Relaxed structures: Pm-3m FeNi3(111) on P63/mmc Mg(0001)

3 cells of FeNi3(111) on 7 of Mg(0001), with [11-2] along [5-4-10]; the film is strained by −3.2% and −3.2% in the plane and +3.5% along its normal. The learned potential PET-MAD placed the film on the substrate, for up to three pairs of terminations. DFT then relaxed up to 6 Å on each side of the interface, with the rest of the substrate held and the rest of the film rigid, and the same atoms of each slab alone.

The interface (18 Fe, 35 Mg and 54 Ni atoms), relaxed in r2SCAN+rVV10:
107
Lattice="-1.5709 8.1625 0 -6.2835 -5.4417 0 0 0 38.4" pbc="T T F"
Mg -6.283 -1.814 7.637
Mg -3.142 -1.814 7.637
Mg -4.713 0.907 7.637
Mg -1.571 0.907 7.637
Mg -6.283 3.628 7.637
Mg -3.142 3.628 7.637
Mg -1.571 6.349 7.637
Mg -6.282 -3.629 10.254
Mg -4.711 -0.908 10.254
Mg -1.57 -0.908 10.254
Mg -6.282 1.813 10.254
Mg -3.14 1.813 10.254
Mg -4.711 4.534 10.254
Mg -1.57 4.534 10.254
Mg -6.284 -1.814 12.851
Mg -3.142 -1.814 12.851
Mg -4.713 0.907 12.851
Mg -1.571 0.907 12.851
Mg -6.284 3.628 12.851
Mg -3.142 3.628 12.851
Mg -1.571 6.349 12.851
Mg -6.308 -3.625 15.418
Mg -4.729 -0.907 15.439
Mg -1.572 -0.913 15.42
Mg -6.29 1.825 15.415
Mg -3.159 1.803 15.408
Mg -1.577 4.538 15.429
Mg -4.734 4.55 15.407
Mg -3.117 -1.785 18.038
Mg -4.76 0.908 18.025
Mg -1.616 0.874 18.027
Mg -3.208 3.586 17.959
Mg -6.312 3.661 18.003
Mg -1.525 6.337 18.042
Mg -6.282 -1.876 18.061
Ni -5.343 -3.092 20.254
Fe -4.583 -0.825 20.272
Ni -2.222 -0.387 20.263
Ni -6.158 0.993 20.267
Ni -3.736 1.455 20.295
Ni -1.421 1.927 20.324
Fe -7.723 2.8 20.26
Ni -5.318 3.248 20.306
Ni -6.955 -1.239 20.379
Ni -4.574 5.478 20.375
Ni -2.241 5.96 20.399
Fe -2.985 3.713 20.515
Fe -6.655 -2.639 22.328
Fe -5.087 1.89 22.305
Ni -4.318 -2.184 22.375
Ni -5.873 -0.362 22.385
Ni -3.522 0.077 22.356
Ni -1.166 0.529 22.365
Ni -7.446 1.446 22.38
Ni -2.728 2.333 22.43
Ni -6.666 3.705 22.354
Ni -4.323 4.16 22.449
Fe -3.534 6.435 22.351
Ni -1.945 4.624 22.462
Ni -6.397 -4.004 24.425
Ni -5.613 -1.734 24.434
Ni -3.257 -1.283 24.433
Ni -4.821 0.534 24.428
Ni -6.392 2.347 24.425
Ni -2.468 7.332 24.434
Fe -7.173 0.086 24.462
Fe -2.466 0.975 24.451
Ni -4.041 2.793 24.454
Ni -1.679 3.249 24.459
Fe -5.623 4.614 24.454
Ni -3.257 5.069 24.466
Ni -5.343 -3.099 26.499
Ni -6.913 -1.285 26.499
Fe -4.557 -0.831 26.499
Ni -2.201 -0.378 26.499
Ni -6.128 0.982 26.499
Ni -3.772 1.436 26.499
Ni -1.415 1.889 26.499
Fe -7.699 2.796 26.499
Ni -5.343 3.25 26.499
Fe -2.986 3.703 26.499
Ni -4.557 5.517 26.499
Ni -2.201 5.971 26.499
Fe -6.652 -2.645 28.593
Ni -4.295 -2.192 28.593
Ni -5.866 -0.378 28.593
Ni -3.51 0.076 28.593
Ni -1.154 0.529 28.593
Ni -7.437 1.436 28.593
Fe -5.081 1.889 28.593
Ni -2.724 2.343 28.593
Ni -6.652 3.703 28.593
Ni -4.295 4.157 28.593
Ni -1.939 4.61 28.593
Fe -3.51 6.424 28.593
Ni -6.39 -4.006 30.687
Ni -5.604 -1.738 30.687
Ni -3.248 -1.285 30.687
Fe -7.175 0.075 30.687
Ni -4.819 0.529 30.687
Fe -2.463 0.983 30.687
Ni -6.39 2.343 30.687
Ni -4.034 2.796 30.687
Ni -1.677 3.25 30.687
Fe -5.604 4.61 30.687
Ni -3.248 5.064 30.687
Ni -2.463 7.331 30.687

The strained slab of Pm-3m FeNi3(111) alone (18 Fe and 54 Ni atoms), relaxed in r2SCAN+rVV10:
72
Lattice="-1.5709 8.1625 0 -6.2835 -5.4417 0 0 0 24" pbc="T T F"
Ni -5.366 -3.092 6.905
Ni -6.928 -1.287 6.9
Fe -4.573 -0.827 6.868
Ni -2.215 -0.38 6.9
Ni -6.139 0.991 6.9
Ni -3.795 1.443 6.905
Ni -1.426 1.898 6.9
Fe -7.715 2.801 6.868
Ni -5.357 3.248 6.9
Fe -3.002 3.708 6.868
Ni -4.568 5.526 6.9
Ni -2.224 5.977 6.905
Fe -6.675 -2.639 8.892
Ni -4.318 -2.184 8.935
Ni -5.886 -0.372 8.934
Ni -3.533 0.081 8.935
Ni -1.173 0.534 8.934
Ni -7.46 1.444 8.935
Fe -5.104 1.896 8.892
Ni -2.747 2.351 8.935
Ni -6.675 3.709 8.935
Ni -4.315 4.162 8.934
Ni -1.963 4.616 8.935
Fe -3.534 6.431 8.892
Ni -6.404 -4.001 10.991
Ni -5.619 -1.736 10.991
Ni -3.26 -1.282 10.988
Fe -7.188 0.079 10.991
Ni -4.833 0.534 10.991
Fe -2.475 0.986 10.991
Ni -6.402 2.346 10.988
Ni -4.048 2.799 10.991
Ni -1.689 3.253 10.988
Fe -5.617 4.613 10.991
Ni -3.262 5.069 10.991
Ni -2.477 7.333 10.991
Ni -5.356 -3.096 13.047
Ni -6.927 -1.282 13.047
Fe -4.57 -0.828 13.047
Ni -2.214 -0.375 13.047
Ni -6.141 0.986 13.047
Ni -3.785 1.439 13.047
Ni -1.428 1.893 13.047
Fe -7.712 2.8 13.047
Ni -5.356 3.253 13.047
Fe -2.999 3.707 13.047
Ni -4.57 5.52 13.047
Ni -2.214 5.974 13.047
Fe -6.665 -2.642 15.141
Ni -4.308 -2.189 15.141
Ni -5.879 -0.375 15.141
Ni -3.523 0.079 15.141
Ni -1.167 0.532 15.141
Ni -7.45 1.439 15.141
Fe -5.094 1.893 15.141
Ni -2.737 2.346 15.141
Ni -6.665 3.706 15.141
Ni -4.308 4.16 15.141
Ni -1.952 4.614 15.141
Fe -3.523 6.427 15.141
Ni -6.403 -4.003 17.235
Ni -5.617 -1.735 17.235
Ni -3.261 -1.282 17.235
Fe -7.188 0.079 17.235
Ni -4.832 0.532 17.235
Fe -2.476 0.986 17.235
Ni -6.403 2.346 17.235
Ni -4.047 2.8 17.235
Ni -1.69 3.253 17.235
Fe -5.617 4.613 17.235
Ni -3.261 5.067 17.235
Ni -2.476 7.334 17.235
